Relaxed structures from a DFT study of the reaction H* + H* → H2(g) (recombinative desorption) at two bonded surface atoms (Ga-H and N-H) on otherwise clean In0.25Ga0.75N(10-10)

They can include metastable forms and reference structures, such as a clean host or a free molecule. Learned potentials proposed many of the starting structures, and made any amorphous part.

A slab (Ga37H18In11N48), relaxed in r2SCAN+rVV10 with the first 48 atoms held:
114
Lattice="13.0684 0 0 0 10.614 0 0 0 22.5" pbc="T T F"
H 0 4.736 6
H 3.267 10.043 6
H 3.267 4.795 6.17
H 6.534 4.795 6.17
H 9.801 4.795 6.17
H 0 10.102 6.17
H 6.534 10.102 6.17
H 9.801 10.102 6.17
H 0 2.332 6.699
H 3.267 2.332 6.699
H 6.534 2.332 6.699
H 9.801 2.332 6.699
H 0 7.639 6.699
H 3.267 7.639 6.699
H 6.534 7.639 6.699
H 9.801 7.639 6.699
Ga 0 0 7.654
In 3.267 0 7.654
Ga 6.534 0 7.654
Ga 9.801 0 7.654
N 0 2.003 7.654
N 3.267 2.003 7.654
N 6.534 2.003 7.654
N 9.801 2.003 7.654
In 0 5.307 7.654
Ga 3.267 5.307 7.654
Ga 6.534 5.307 7.654
Ga 9.801 5.307 7.654
N 0 7.31 7.654
N 3.267 7.31 7.654
N 6.534 7.31 7.654
N 9.801 7.31 7.654
Ga 1.634 2.654 8.597
In 4.901 2.654 8.597
Ga 8.168 2.654 8.597
In 11.435 2.654 8.597
N 1.634 4.656 8.597
N 4.901 4.656 8.597
N 8.168 4.656 8.597
N 11.435 4.656 8.597
Ga 1.634 7.96 8.597
Ga 4.901 7.96 8.597
Ga 8.168 7.96 8.597
Ga 11.435 7.96 8.597
N 1.634 9.963 8.597
N 4.901 9.963 8.597
N 8.168 9.963 8.597
N 11.435 9.963 8.597
Ga 8.175 0.003 10.445
N 1.528 1.908 10.384
N 11.546 7.209 10.378
N 1.652 7.274 10.42
N 8.048 7.361 10.424
Ga 1.595 10.549 10.445
N 8.197 2.006 10.467
Ga 11.482 5.226 10.473
Ga 1.606 5.266 10.464
N 4.877 7.484 10.472
Ga 4.921 10.516 10.483
Ga 11.445 10.574 10.478
N 5.023 1.843 10.571
N 11.449 1.913 10.607
In 8.2 5.232 10.597
In 4.873 5.353 10.564
Ga 0.03 7.936 11.291
Ga 3.219 8.032 11.32
N 13.062 9.889 11.344
Ga 0.007 2.63 11.355
Ga 9.833 2.601 11.403
N 0.02 4.595 11.366
In 9.83 7.975 11.401
Ga 6.519 8.062 11.358
N 3.235 9.988 11.397
N 6.573 9.974 11.359
N 9.792 10.095 11.408
In 3.267 2.553 11.482
Ga 6.559 2.568 11.461
N 6.493 4.478 11.547
N 9.978 4.565 11.521
N 3.119 4.682 11.5
N 0.025 7.193 13.191
N 3.212 7.223 13.217
N 0.042 1.903 13.255
N 9.837 1.947 13.312
Ga 0.008 5.209 13.31
Ga 3.114 5.259 13.344
N 6.447 7.341 13.256
Ga 0.007 10.539 13.265
N 6.531 2.148 13.394
N 9.946 7.123 13.433
Ga 3.19 10.552 13.413
Ga 9.862 10.598 13.363
In 6.526 0.011 13.487
N 3.245 1.887 13.538
In 6.544 5.205 13.549
Ga 9.941 5.175 13.461
Ga 1.604 8.065 13.806
Ga 4.795 8.088 13.827
Ga 11.495 2.736 13.862
Ga 11.534 8.061 13.875
Ga 1.612 2.754 13.972
Ga 8.241 2.77 13.984
N 11.48 9.868 14.018
N 1.569 9.851 14.063
N 11.548 4.52 14.17
N 1.572 4.572 14.159
In 8.228 8.062 14.223
N 4.737 9.841 14.218
N 4.661 4.564 14.316
N 8.367 4.565 14.336
Ga 4.858 2.591 14.435
N 8.342 10.079 14.371
H 4.531 4.852 15.286
H 5.036 2.15 15.911

A slab (Ga37H16In11N48), relaxed in r2SCAN+rVV10 with the first 48 atoms held:
112
Lattice="13.0684 0 0 0 10.614 0 0 0 22.5" pbc="T T F"
H 0 4.736 6
H 3.267 10.043 6
H 3.267 4.795 6.17
H 6.534 4.795 6.17
H 9.801 4.795 6.17
H 0 10.102 6.17
H 6.534 10.102 6.17
H 9.801 10.102 6.17
H 0 2.332 6.699
H 3.267 2.332 6.699
H 6.534 2.332 6.699
H 9.801 2.332 6.699
H 0 7.639 6.699
H 3.267 7.639 6.699
H 6.534 7.639 6.699
H 9.801 7.639 6.699
Ga 0 0 7.654
In 3.267 0 7.654
Ga 6.534 0 7.654
Ga 9.801 0 7.654
N 0 2.003 7.654
N 3.267 2.003 7.654
N 6.534 2.003 7.654
N 9.801 2.003 7.654
In 0 5.307 7.654
Ga 3.267 5.307 7.654
Ga 6.534 5.307 7.654
Ga 9.801 5.307 7.654
N 0 7.31 7.654
N 3.267 7.31 7.654
N 6.534 7.31 7.654
N 9.801 7.31 7.654
Ga 1.634 2.654 8.597
In 4.901 2.654 8.597
Ga 8.168 2.654 8.597
In 11.435 2.654 8.597
N 1.634 4.656 8.597
N 4.901 4.656 8.597
N 8.168 4.656 8.597
N 11.435 4.656 8.597
Ga 1.634 7.96 8.597
Ga 4.901 7.96 8.597
Ga 8.168 7.96 8.597
Ga 11.435 7.96 8.597
N 1.634 9.963 8.597
N 4.901 9.963 8.597
N 8.168 9.963 8.597
N 11.435 9.963 8.597
N 1.51 1.897 10.377
N 11.547 7.21 10.378
N 1.652 7.279 10.42
N 8.051 7.367 10.424
Ga 1.594 10.537 10.446
Ga 8.177 10.611 10.445
N 8.201 1.999 10.466
Ga 11.482 5.227 10.469
Ga 1.607 5.273 10.466
N 4.881 7.475 10.471
Ga 4.92 10.516 10.484
Ga 11.444 10.573 10.479
N 5.016 1.847 10.583
N 11.444 1.911 10.607
In 8.205 5.239 10.596
In 4.876 5.338 10.582
Ga 0.032 7.934 11.293
Ga 3.226 8.015 11.33
N 13.06 9.887 11.344
In 3.23 2.575 11.439
Ga 6.575 2.577 11.435
Ga 9.834 2.605 11.404
Ga 13.065 2.632 11.357
N 0.018 4.594 11.36
In 9.833 7.976 11.403
Ga 6.518 8.06 11.36
N 3.238 9.981 11.398
N 6.571 9.976 11.356
N 9.793 10.095 11.41
N 9.982 4.566 11.517
N 3.105 4.695 11.509
N 6.517 4.476 11.551
N 0.029 7.192 13.19
N 3.221 7.225 13.222
N 0.041 1.898 13.253
N 9.831 1.949 13.313
Ga 0.014 5.208 13.301
N 6.455 7.371 13.257
Ga 0.009 10.534 13.264
N 6.543 2.112 13.407
Ga 3.163 5.252 13.414
N 9.955 7.124 13.431
Ga 3.197 10.527 13.401
Ga 9.863 10.598 13.366
N 3.233 1.867 13.529
Ga 9.947 5.177 13.453
In 6.529 10.589 13.485
In 6.523 5.24 13.585
Ga 1.61 8.055 13.811
Ga 11.494 2.735 13.865
Ga 4.796 8.079 13.862
Ga 11.541 8.06 13.878
Ga 1.601 2.761 13.978
Ga 4.836 2.792 14.016
Ga 8.247 2.793 13.989
N 11.482 9.868 14.019
N 1.57 4.569 14.147
N 1.572 9.846 14.058
N 11.552 4.519 14.162
In 8.242 8.056 14.235
N 4.737 9.844 14.244
N 4.69 4.578 14.314
N 8.369 4.583 14.322
N 8.348 10.077 14.377
